Relaxed crystal structures

WO3 (P31m), relaxed in HSE06:
{"group": "P31m", "cell": {"a": 7.323, "c": 3.888}, "sites": [["W", "3c", 0.472, 0, 0.055], ["O", "3c", 0.4893, 0, 0.5034], ["O", "6d", 0.426, 0.2188, -0.0002]]}

WO3 (I-42d), relaxed in HSE06:
{"group": "I-42d", "cell": {"a": 7.158, "c": 10.433}, "sites": [["W", "8d", 0.04, 0.25, 0.125], ["O", "8c", 0, 0, 0.1778], ["O", "16e", 0.1951, 0.1789, 0.0014]]}

WO3 (I-42d), relaxed in HSEsol:
{"group": "I-42d", "cell": {"a": 7.128, "c": 10.346}, "sites": [["W", "8d", 0.0383, 0.25, 0.125], ["O", "8c", 0, 0, 0.1785], ["O", "16e", 0.1946, 0.1777, 0.0009]]}
